Relaxed surfaces of Ta2Nb3 (I4/mmm)

Miller indices refer to the conventional cell with roughly a = 3.3 Å, c = 16.5 Å. A slab's termination, or an adsorbate's site, needn't be the most stable one. Unless it was free, the lattice is the bulk crystal's, which may come from another functional.

A (105) slab (12 Nb and 8 Ta atoms), relaxed in RPBE:
20
Lattice="3.3328 0 0 -1.6664 11.7822 0 0 0 21.9845" pbc="T T F"
Nb 1.666 2.356 7.526
Nb 0 9.417 7.531
Ta 0 4.689 7.606
Nb 1.666 7.086 7.572
Ta 1.666 11.77 7.61
Ta 0 2.347 9.799
Nb 1.666 4.715 9.827
Nb 0 7.065 9.791
Ta 1.666 9.424 9.808
Nb 0 11.777 9.817
Nb 1.666 2.356 12.193
Nb 0 4.706 12.157
Ta 1.666 7.074 12.186
Nb 0 9.426 12.167
Ta 1.666 11.779 12.177
Nb 0 2.336 14.413
Ta 1.666 4.733 14.378
Ta 1.666 9.433 14.374
Nb 1.666 0.004 14.453
Nb 0 7.066 14.458

A (105) slab with H added as an adsorbate (1 H, 24 Nb and 16 Ta atoms), relaxed in RPBE with the first 20 atoms held:
41
Lattice="6.6656 0 0 -1.6664 11.7822 0 0 0 21.9845" pbc="T T F"
Nb 1.666 2.356 6.276
Nb 4.999 2.356 6.276
Nb 1.666 7.086 6.322
Nb 4.999 7.086 6.322
Nb 0 9.417 6.281
Nb 3.333 9.417 6.281
Ta 0 4.689 6.356
Ta 3.333 4.689 6.356
Ta 1.666 11.77 6.36
Ta 4.999 11.77 6.36
Ta 0 2.347 8.549
Ta 3.333 2.347 8.549
Nb 0 7.065 8.541
Nb 3.333 7.065 8.541
Nb 1.666 4.715 8.577
Nb 4.999 4.715 8.577
Ta 1.666 9.424 8.558
Ta 4.999 9.424 8.558
Nb 0 11.777 8.567
Nb 3.333 11.777 8.567
Nb 4.998 2.354 10.941
Nb -0.001 4.712 10.905
Nb 3.334 4.71 10.908
Ta 1.667 7.084 10.917
Ta 4.999 7.083 10.941
Nb 0 9.424 10.921
Nb 3.332 9.424 10.918
Ta -1.666 11.779 10.928
Ta 1.666 11.775 10.926
Nb 1.669 2.362 10.95
Ta 1.663 4.748 13.108
Ta 5.005 4.726 13.125
Ta 1.669 9.421 13.129
Ta 4.995 9.464 13.114
Nb 1.67 0.007 13.184
Nb 4.995 0.007 13.191
Nb 0.007 2.336 13.155
Nb 3.329 2.329 13.161
Nb 0 7.087 13.244
Nb 3.331 7.086 13.243
H 5 6.386 14.263

A (105) slab with H added as an adsorbate (1 H, 24 Nb and 16 Ta atoms), relaxed in RPBE with the first 20 atoms held:
41
Lattice="6.6656 0 0 -1.6664 11.7822 0 0 0 21.9845" pbc="T T F"
Nb 1.666 2.356 6.276
Nb 4.999 2.356 6.276
Nb 1.666 7.086 6.322
Nb 4.999 7.086 6.322
Nb 0 9.417 6.281
Nb 3.333 9.417 6.281
Ta 0 4.689 6.356
Ta 3.333 4.689 6.356
Ta 1.666 11.77 6.36
Ta 4.999 11.77 6.36
Ta 0 2.347 8.549
Ta 3.333 2.347 8.549
Nb 0 7.065 8.541
Nb 3.333 7.065 8.541
Nb 1.666 4.715 8.577
Nb 4.999 4.715 8.577
Ta 1.666 9.424 8.558
Ta 4.999 9.424 8.558
Nb 0 11.777 8.567
Nb 3.333 11.777 8.567
Nb 1.666 2.35 10.945
Nb 5 2.348 10.944
Nb 0.001 4.715 10.906
Nb 3.331 4.704 10.917
Ta 1.668 7.08 10.934
Ta 4.998 7.076 10.935
Nb 0 9.43 10.919
Nb 3.332 9.429 10.922
Ta 1.666 11.771 10.907
Ta 4.998 11.775 10.936
Nb 3.336 2.324 13.147
Ta 1.669 4.745 13.121
Ta 4.996 4.74 13.115
Ta 1.662 9.44 13.126
Ta 5.003 9.397 13.112
Nb -0.004 2.349 13.157
Nb 0.005 7.074 13.201
Nb 3.327 7.068 13.194
Nb -0.007 11.767 13.236
Nb 3.338 11.768 13.238
H -0.002 0.638 14.278

A (105) slab with H added as an adsorbate (1 H, 24 Nb and 16 Ta atoms), relaxed in RPBE with the first 20 atoms held:
41
Lattice="6.6656 0 0 -1.6664 11.7822 0 0 0 21.9845" pbc="T T F"
Nb 1.666 2.356 6.276
Nb 4.999 2.356 6.276
Nb 1.666 7.086 6.322
Nb 4.999 7.086 6.322
Nb 0 9.417 6.281
Nb 3.333 9.417 6.281
Ta 0 4.689 6.356
Ta 3.333 4.689 6.356
Ta 1.666 11.77 6.36
Ta 4.999 11.77 6.36
Ta 0 2.347 8.549
Ta 3.333 2.347 8.549
Nb 0 7.065 8.541
Nb 3.333 7.065 8.541
Nb 1.666 4.715 8.577
Nb 4.999 4.715 8.577
Ta 1.666 9.424 8.558
Ta 4.999 9.424 8.558
Nb 0 11.777 8.567
Nb 3.333 11.777 8.567
Ta 3.333 0.003 10.926
Nb 1.668 2.361 10.947
Nb 4.998 2.361 10.949
Nb 0 4.7 10.926
Nb 3.333 4.703 10.885
Ta 1.667 7.067 10.938
Ta 4.998 7.065 10.937
Nb 0.001 9.427 10.916
Nb 3.331 9.42 10.919
Ta 4.998 11.777 10.924
Ta 1.675 9.443 13.121
Ta 4.989 9.438 13.116
Nb 1.671 -0.001 13.189
Nb 0.005 2.284 13.154
Nb 3.33 2.355 13.159
Ta 1.661 4.721 13.164
Ta 5.008 4.721 13.165
Nb -0.004 7.075 13.196
Nb 3.337 7.061 13.202
Nb 3.327 11.778 13.187
H -0.001 5.311 14.249

A (105) slab with CO added as an adsorbate (1 C, 24 Nb, 1 O and 16 Ta atoms), relaxed in RPBE with the first 20 atoms held:
42
Lattice="6.6656 0 0 -1.6664 11.7822 0 0 0 21.9845" pbc="T T F"
Nb 1.666 2.356 6.276
Nb 4.999 2.356 6.276
Nb 1.666 7.086 6.322
Nb 4.999 7.086 6.322
Nb 0 9.417 6.281
Nb 3.333 9.417 6.281
Ta 0 4.689 6.356
Ta 3.333 4.689 6.356
Ta 1.666 11.77 6.36
Ta 4.999 11.77 6.36
Ta 0 2.347 8.549
Ta 3.333 2.347 8.549
Nb 0 7.065 8.541
Nb 3.333 7.065 8.541
Nb 1.666 4.715 8.577
Nb 4.999 4.715 8.577
Ta 1.666 9.424 8.558
Ta 4.999 9.424 8.558
Nb 0 11.777 8.567
Nb 3.333 11.777 8.567
Ta 0.005 0.009 10.913
Nb 4.994 2.346 10.937
Nb 0.005 4.696 10.927
Nb 3.33 4.691 10.929
Ta 1.668 7.07 10.936
Ta 4.999 7.063 10.873
Nb -0.002 9.435 10.925
Nb 3.335 9.431 10.924
Ta 1.661 11.774 10.93
Nb 1.671 2.358 10.966
Ta 5.005 4.644 13.101
Ta 4.998 9.538 13.121
Nb 1.673 0.008 13.199
Nb 4.991 0 13.195
Nb -0.017 2.284 13.17
Nb 3.348 2.281 13.181
Nb -0.054 7.085 13.233
Nb 3.386 7.084 13.227
Ta 1.666 9.449 13.18
Ta 1.664 4.671 13.288
C 1.666 6.344 14.451
O 1.67 7.674 14.681

A (105) slab with CO added as an adsorbate (1 C, 24 Nb, 1 O and 16 Ta atoms), relaxed in RPBE with the first 20 atoms held:
42
Lattice="6.6656 0 0 -1.6664 11.7822 0 0 0 21.9845" pbc="T T F"
Nb 1.666 2.356 6.276
Nb 4.999 2.356 6.276
Nb 1.666 7.086 6.322
Nb 4.999 7.086 6.322
Nb 0 9.417 6.281
Nb 3.333 9.417 6.281
Ta 0 4.689 6.356
Ta 3.333 4.689 6.356
Ta 1.666 11.77 6.36
Ta 4.999 11.77 6.36
Ta 0 2.347 8.549
Ta 3.333 2.347 8.549
Nb 0 7.065 8.541
Nb 3.333 7.065 8.541
Nb 1.666 4.715 8.577
Nb 4.999 4.715 8.577
Ta 1.666 9.424 8.558
Ta 4.999 9.424 8.558
Nb 0 11.777 8.567
Nb 3.333 11.777 8.567
Ta 0.005 0.005 10.926
Nb 4.994 2.349 10.95
Nb -0.001 4.713 10.925
Nb 3.332 4.714 10.86
Ta 1.669 7.082 10.948
Ta 4.996 7.086 10.946
Nb -0.005 9.418 10.942
Nb 3.337 9.433 10.906
Ta 1.659 11.765 10.91
Nb 1.67 2.344 10.953
Nb 3.329 2.212 13.149
Ta 1.702 9.474 13.125
Ta 4.964 9.476 13.134
Nb 5.001 0.005 13.191
Nb 0.001 2.303 13.191
Ta 1.709 4.732 13.172
Ta 4.957 4.731 13.168
Nb 3.333 7.149 13.193
Nb -0.003 11.77 13.197
Nb -0.001 7.123 13.342
C 0 5.417 14.446
O 0 4.078 14.642

A (110) slab (12 Nb and 8 Ta atoms), relaxed in RPBE:
20
Lattice="4.7133 0 0 -2.3567 8.3306 0 0 0 21.97" pbc="T T F"
Nb 0 0 7.516
Nb 0 3.36 7.534
Nb 2.357 4.971 7.534
Ta 2.357 1.656 7.615
Ta 0 6.675 7.615
Nb 2.357 0 9.812
Ta 0 1.663 9.794
Nb 2.357 3.349 9.8
Nb 0 4.981 9.8
Ta 2.357 6.667 9.794
Nb 0 0 12.158
Ta 2.357 1.663 12.176
Nb 0 3.349 12.17
Nb 2.357 4.981 12.17
Ta 0 6.667 12.176
Ta 0 1.656 14.355
Nb 2.357 3.36 14.436
Nb 0 4.971 14.436
Ta 2.357 6.675 14.355
Nb 2.357 0 14.454

A (110) slab with H added as an adsorbate (1 H, 24 Nb and 16 Ta atoms), relaxed in RPBE with the first 20 atoms held:
41
Lattice="2.3567 8.3306 0 -9.4266 0 0 0 0 21.97" pbc="T T F"
Nb -4.713 0 6.266
Nb 0 0 6.266
Nb -4.713 3.36 6.284
Nb 0 3.36 6.284
Nb -7.07 4.971 6.284
Nb -2.357 4.971 6.284
Ta -7.07 1.656 6.365
Ta -2.357 1.656 6.365
Ta -4.713 6.675 6.365
Ta 0 6.675 6.365
Ta -4.713 1.663 8.544
Ta 0 1.663 8.544
Nb -7.07 3.349 8.55
Nb -2.357 3.349 8.55
Nb -4.713 4.981 8.55
Nb 0 4.981 8.55
Ta -7.07 6.667 8.544
Ta -2.357 6.667 8.544
Nb -7.07 0 8.562
Nb -2.357 0 8.562
Nb -4.71 0 10.907
Nb -0.004 0.005 10.912
Ta -7.069 1.663 10.92
Ta -2.349 1.669 10.916
Nb 0.003 3.349 10.909
Nb -4.708 3.35 10.917
Nb -7.073 4.976 10.923
Nb -2.354 4.985 10.919
Ta -4.718 6.668 10.919
Ta 0.007 6.665 10.927
Ta -4.694 1.668 13.087
Ta -0.001 1.675 13.099
Ta -7.035 6.675 13.09
Ta -2.374 6.675 13.101
Nb -7.08 0.017 13.199
Nb -7.07 3.34 13.177
Nb -2.347 3.359 13.174
Nb -4.721 4.961 13.18
Nb 0.009 4.998 13.221
Nb 0.013 8.311 13.233
H -0.711 6.656 14.239

A (110) slab with H added as an adsorbate (1 H, 24 Nb and 16 Ta atoms), relaxed in RPBE with the first 20 atoms held:
41
Lattice="2.3567 8.3306 0 -9.4266 0 0 0 0 21.97" pbc="T T F"
Nb -4.713 0 6.266
Nb 0 0 6.266
Nb -4.713 3.36 6.284
Nb 0 3.36 6.284
Nb -7.07 4.971 6.284
Nb -2.357 4.971 6.284
Ta -7.07 1.656 6.365
Ta -2.357 1.656 6.365
Ta -4.713 6.675 6.365
Ta 0 6.675 6.365
Ta -4.713 1.663 8.544
Ta 0 1.663 8.544
Nb -7.07 3.349 8.55
Nb -2.357 3.349 8.55
Nb -4.713 4.981 8.55
Nb 0 4.981 8.55
Ta -7.07 6.667 8.544
Ta -2.357 6.667 8.544
Nb -7.07 0 8.562
Nb -2.357 0 8.562
Nb -9.419 -0.001 10.922
Nb -4.717 0.001 10.901
Ta -7.078 1.668 10.927
Ta -2.351 1.667 10.921
Nb -4.716 3.348 10.915
Nb 0.002 3.35 10.905
Nb -7.069 4.979 10.905
Nb -2.356 4.982 10.915
Ta -4.719 6.659 10.93
Ta 0.006 6.668 10.919
Ta 0.005 1.637 13.137
Ta -4.728 1.671 13.099
Ta -7.059 6.695 13.137
Ta -2.36 6.654 13.099
Nb -2.385 0.003 13.179
Nb -7.071 3.364 13.176
Nb -2.349 3.372 13.18
Nb -4.719 4.964 13.185
Nb -0.006 4.959 13.17
Nb -4.658 8.329 13.192
H -0.615 0 14.229

A (110) slab with H added as an adsorbate (1 H, 24 Nb and 16 Ta atoms), relaxed in RPBE with the first 20 atoms held:
41
Lattice="2.3567 8.3306 0 -9.4266 0 0 0 0 21.97" pbc="T T F"
Nb -4.713 0 6.266
Nb 0 0 6.266
Nb -4.713 3.36 6.284
Nb 0 3.36 6.284
Nb -7.07 4.971 6.284
Nb -2.357 4.971 6.284
Ta -7.07 1.656 6.365
Ta -2.357 1.656 6.365
Ta -4.713 6.675 6.365
Ta 0 6.675 6.365
Ta -4.713 1.663 8.544
Ta 0 1.663 8.544
Nb -7.07 3.349 8.55
Nb -2.357 3.349 8.55
Nb -4.713 4.981 8.55
Nb 0 4.981 8.55
Ta -7.07 6.667 8.544
Ta -2.357 6.667 8.544
Nb -7.07 0 8.562
Nb -2.357 0 8.562
Nb -4.713 0.005 10.908
Ta -7.078 1.661 10.931
Ta -2.347 1.669 10.926
Nb -4.715 3.348 10.918
Nb 0 3.348 10.926
Nb -7.078 4.978 10.925
Nb -2.35 4.983 10.928
Ta -4.716 6.662 10.924
Ta 0 6.683 10.895
Nb -7.069 8.318 10.881
Ta -4.714 1.664 13.099
Ta 0.003 1.652 13.128
Ta -7.085 6.686 13.093
Ta -2.336 6.686 13.094
Nb -7.066 3.352 13.19
Nb -2.358 3.36 13.189
Nb -4.72 4.968 13.18
Nb -0.006 4.983 13.203
Nb -4.721 8.31 13.195
Nb 0.009 8.326 13.189
H -0.002 3.275 14.3

A (110) slab with CO added as an adsorbate (1 C, 24 Nb, 1 O and 16 Ta atoms), relaxed in RPBE with the first 20 atoms held:
42
Lattice="2.3567 8.3306 0 -9.4266 0 0 0 0 21.97" pbc="T T F"
Nb -4.713 0 6.266
Nb 0 0 6.266
Nb -4.713 3.36 6.284
Nb 0 3.36 6.284
Nb -7.07 4.971 6.284
Nb -2.357 4.971 6.284
Ta -7.07 1.656 6.365
Ta -2.357 1.656 6.365
Ta -4.713 6.675 6.365
Ta 0 6.675 6.365
Ta -4.713 1.663 8.544
Ta 0 1.663 8.544
Nb -7.07 3.349 8.55
Nb -2.357 3.349 8.55
Nb -4.713 4.981 8.55
Nb 0 4.981 8.55
Ta -7.07 6.667 8.544
Ta -2.357 6.667 8.544
Nb -7.07 0 8.562
Nb -2.357 0 8.562
Ta -7.069 1.666 10.909
Ta -2.359 1.677 10.881
Nb -0.004 3.339 10.872
Nb -4.709 3.35 10.898
Nb -7.062 4.987 10.928
Nb -2.372 4.987 10.945
Ta -0.011 6.67 10.916
Nb -7.067 8.324 10.924
Nb -2.364 8.327 10.928
Ta -4.726 6.669 10.971
Ta -4.744 1.656 13.078
Ta 0.032 1.717 13.074
Nb -7.138 0.03 13.223
Nb -2.347 0.036 13.233
Nb -7.012 3.341 13.171
Nb -2.379 3.314 13.153
Nb -4.761 4.955 13.207
Nb -0.01 4.958 13.196
Ta -7.053 6.674 13.166
Ta -2.43 6.685 13.263
C -0.754 6.654 14.431
O 0.572 6.656 14.682

A (110) slab with CO added as an adsorbate (1 C, 24 Nb, 1 O and 16 Ta atoms), relaxed in RPBE with the first 20 atoms held:
42
Lattice="2.3567 8.3306 0 -9.4266 0 0 0 0 21.97" pbc="T T F"
Nb -4.713 0 6.266
Nb 0 0 6.266
Nb -4.713 3.36 6.284
Nb 0 3.36 6.284
Nb -7.07 4.971 6.284
Nb -2.357 4.971 6.284
Ta -7.07 1.656 6.365
Ta -2.357 1.656 6.365
Ta -4.713 6.675 6.365
Ta 0 6.675 6.365
Ta -4.713 1.663 8.544
Ta 0 1.663 8.544
Nb -7.07 3.349 8.55
Nb -2.357 3.349 8.55
Nb -4.713 4.981 8.55
Nb 0 4.981 8.55
Ta -7.07 6.667 8.544
Ta -2.357 6.667 8.544
Nb -7.07 0 8.562
Nb -2.357 0 8.562
Nb -4.713 0 10.938
Nb 0.001 0.002 10.927
Ta -7.067 1.664 10.94
Ta -2.368 1.661 10.924
Nb -4.717 3.357 10.897
Nb 0.002 3.355 10.881
Nb -7.066 4.977 10.884
Nb -2.356 4.975 10.896
Ta -4.71 6.666 10.933
Ta -0.005 6.671 10.932
Ta -4.683 1.707 13.11
Nb -7.032 3.398 13.148
Ta -2.304 6.625 13.102
Nb -2.403 0.006 13.223
Ta 0.002 1.683 13.152
Nb -2.403 3.369 13.173
Nb -0.034 4.918 13.157
Nb -4.675 4.981 13.167
Ta -7.068 6.652 13.161
Nb -4.653 8.325 13.323
C -8.696 0.004 14.451
O -0.599 0 14.675
